Relaxed structures: NiAl(110) on ZrO2(110) (polar orthorhombic hafnia structure)

The metal film is strained to fit the substrate, and the learned potential PET-MAD placed it. DFT then relaxed the substrate's upper half and the film's two nearest planes, with the rest of the film rigid.

The substrate's slab alone (24 O and 12 Zr atoms), relaxed in r2SCAN+rVV10:
36
Lattice="0 5.0843 0 -7.3076 0 0 0 0 28.4952" pbc="T T F"
O -2.486 1.207 5.5
O -6.895 3.432 5.522
O -2.376 3.839 5.686
Zr -4.077 0.017 5.941
O -5.995 0.846 6.035
Zr -0.707 5.009 5.969
O -4.48 3.279 6.818
Zr -2.503 2.534 7.251
Zr -6.332 2.565 7.267
O -0.806 1.271 7.598
O -3.681 0.742 7.717
O -0.748 3.832 7.718
O -5.965 1.263 9.092
O -3.103 3.255 9.13
O -5.863 3.813 9.201
Zr -0.378 0.022 9.422
Zr -4.197 5.067 9.591
O -2.206 0.711 10.001
O -0.691 3.253 10.467
Zr -6.017 2.525 10.867
Zr -2.528 2.566 11.035
O -7.113 0.713 11.326
O -4.351 1.271 11.256
O -4.25 3.806 11.364
O -2.158 1.292 12.739
O -6.529 3.287 12.742
O -2.101 3.815 12.859
Zr -3.882 0.025 13.191
Zr -0.403 5.077 13.206
O -5.734 0.74 13.638
O -4.218 3.392 14.424
Zr -2.199 2.47 14.488
Zr -6.135 2.56 14.518
O -0.53 1.299 14.771
O -3.321 0.894 14.935
O -0.42 3.751 14.958

The strained film alone (12 Al and 12 Ni atoms), relaxed in r2SCAN+rVV10:
24
Lattice="0 5.0843 0 -7.3076 0 0 0 0 28.4952" pbc="T T F"
Al -5.331 0.542 17.315
Al -2.895 2.237 17.315
Al -0.459 3.932 17.315
Ni -0.459 1.389 17.465
Ni -5.331 3.084 17.465
Ni -2.895 4.779 17.465
Al -1.677 0.542 19.324
Al -6.549 2.237 19.324
Al -4.113 3.931 19.324
Ni -4.113 1.389 19.352
Ni -1.677 3.084 19.352
Ni -6.549 4.779 19.352
Al -5.331 0.542 21.289
Ni -0.459 1.39 21.289
Al -2.895 2.237 21.289
Ni -5.331 3.084 21.289
Al -0.459 3.932 21.289
Ni -2.895 4.779 21.289
Al -1.677 0.542 23.309
Ni -4.113 1.389 23.309
Al -6.549 2.237 23.309
Ni -1.677 3.084 23.309
Al -4.113 3.932 23.309
Ni -6.549 4.779 23.309
